Relaxed crystal structures

ThBeAs2 (P21/c), relaxed in r2SCAN:
{"group": "P2_1/c", "cell": {"a": 6.704, "b": 7.473, "c": 6.914, "beta": 95.09}, "sites": [["Th", "4e", 0.319, 0.0559, 0.2098], ["Be", "4e", 0.0782, 0.6787, 0.063], ["As", "4e", 0.0863, 0.3936, 0.2459], ["As", "4e", 0.6022, 0.2698, -0.0032]]}

YbMn4Be10As10 (C2/m), relaxed in r2SCAN:
{"group": "C2/m", "cell": {"a": 6.553, "b": 18.903, "c": 6.437, "beta": 89.81}, "sites": [["Yb", "2a", 0, 0, 0], ["Mn", "4g", 0, 0.1996, 0], ["Mn", "4g", 0, 0.4002, 0], ["As", "4i", 0.3407, 0, 0.2658], ["As", "8j", 0.3352, 0.2009, 0.2575], ["As", "8j", 0.3294, 0.3972, 0.27], ["Be", "4i", 0.3311, 0, 0.6252], ["Be", "8j", 0.3359, 0.2014, 0.6188], ["Be", "8j", 0.3315, 0.3987, 0.631]]}

SrMn4Be10As10 (C2/m), relaxed in r2SCAN:
{"group": "C2/m", "cell": {"a": 6.585, "b": 18.981, "c": 6.541, "beta": 89.55}, "sites": [["Sr", "2a", 0, 0, 0], ["Mn", "4g", 0, 0.2004, 0], ["Mn", "4g", 0, 0.3998, 0], ["As", "4i", 0.3478, 0, 0.2686], ["As", "8j", 0.3367, 0.2017, 0.2567], ["As", "8j", 0.3271, 0.3951, 0.2781], ["Be", "4i", 0.3303, 0, 0.6202], ["Be", "8j", 0.3374, 0.2023, 0.6143], ["Be", "8j", 0.3297, 0.3976, 0.6324]]}

MgMn4Be10As10 (C2/m), relaxed in r2SCAN:
{"group": "C2/m", "cell": {"a": 6.529, "b": 18.847, "c": 6.365, "beta": 90.01}, "sites": [["Mg", "2a", 0, 0, 0], ["Mn", "4g", 0, 0.1999, 0], ["Mn", "4g", 0, 0.4002, 0], ["As", "4i", 0.3348, 0, 0.261], ["As", "8j", 0.3332, 0.2, 0.2595], ["As", "8j", 0.3328, 0.3995, 0.2613], ["Be", "4i", 0.3328, 0, 0.6245], ["Be", "8j", 0.3338, 0.2002, 0.624], ["Be", "8j", 0.3331, 0.3999, 0.6246]]}

MgMn4Be10As10 (C2/m), relaxed in MS2:
{"group": "C2/m", "cell": {"a": 6.472, "b": 18.702, "c": 6.326, "beta": 90.32}, "sites": [["Mg", "2a", 0, 0, 0], ["Mn", "4g", 0, 0.2041, 0], ["Mn", "4g", 0, 0.4005, 0], ["As", "4i", 0.3354, 0, 0.2611], ["As", "8j", 0.3324, 0.1996, 0.2607], ["As", "8j", 0.3322, 0.3992, 0.2608], ["Be", "4i", 0.3324, 0, 0.6288], ["Be", "8j", 0.3332, 0.2003, 0.6311], ["Be", "8j", 0.333, 0.4002, 0.6293]]}

Mn2Be6SnAs6 (P-31m), relaxed in r2SCAN:
{"group": "P-31m", "cell": {"a": 6.609, "c": 6.558}, "sites": [["Sn", "1a", 0, 0, 0], ["Mn", "2c", "1/3", "2/3", 0], ["As", "6k", 0.3413, 0, 0.2671], ["Be", "6k", 0.331, 0, 0.6197]]}

LuMn4Be10SiAs9 (Cm), relaxed in r2SCAN:
{"group": "Cm", "cell": {"a": 6.545, "b": 18.864, "c": 6.381, "beta": 89.69}, "sites": [["Lu", "2a", 0.0088, 0, 0.0038], ["Mn", "4b", -0.0008, 0.2016, -0.0019], ["Mn", "4b", -0.0105, 0.4083, 0.0181], ["Si", "2a", 0.3382, 0, 0.2668], ["As", "2a", 0.6662, 0, 0.7371], ["As", "4b", 0.334, 0.2011, 0.2583], ["As", "4b", 0.6647, 0.1992, 0.7441], ["As", "4b", 0.3301, 0.3975, 0.2653], ["As", "4b", 0.6705, 0.3976, 0.7329], ["Be", "2a", 0.3345, 0, 0.6196], ["Be", "2a", 0.6658, 0, 0.3723], ["Be", "4b", 0.3352, 0.2023, 0.6216], ["Be", "4b", 0.6625, 0.2015, 0.381], ["Be", "4b", 0.3338, 0.3994, 0.629], ["Be", "4b", 0.6698, 0.4001, 0.3648]]}

LuMn4CuBe9As10 (Cm), relaxed in r2SCAN:
{"group": "Cm", "cell": {"a": 6.587, "b": 18.976, "c": 6.404, "beta": 89.52}, "sites": [["Lu", "2a", -0.0099, 0, 0.0059], ["Mn", "4b", 0.0039, 0.2021, -0.0042], ["Mn", "4b", 0.0053, 0.4025, 0.0143], ["As", "2a", 0.3224, 0, 0.2641], ["As", "2a", 0.6565, 0, 0.7496], ["As", "4b", 0.3373, 0.1991, 0.2592], ["As", "4b", 0.6655, 0.1994, 0.7402], ["As", "4b", 0.3374, 0.3919, 0.2614], ["As", "4b", 0.6679, 0.3988, 0.735], ["Be", "2a", 0.334, 0, 0.623], ["Cu", "2a", 0.6746, 0, 0.3739], ["Be", "4b", 0.3351, 0.2011, 0.6221], ["Be", "4b", 0.665, 0.2038, 0.3784], ["Be", "4b", 0.331, 0.4008, 0.6244], ["Be", "4b", 0.6656, 0.3986, 0.3729]]}

Be3As2 (I41/acd), no spin, relaxed in r2SCAN:
{"group": "I4_1/acd", "origin": 2, "cell": {"a": 10.598, "c": 21.133}, "sites": [["As", "16d", 0, 0.25, -0.0019], ["As", "16e", 0.245, 0, 0.25], ["As", "32g", 0.2492, 0.253, 0.1248], ["Be", "32g", 0.1284, 0.3693, 0.0594], ["Be", "32g", 0.1233, 0.6298, 0.0653], ["Be", "32g", 0.1228, 0.1197, 0.0629]]}
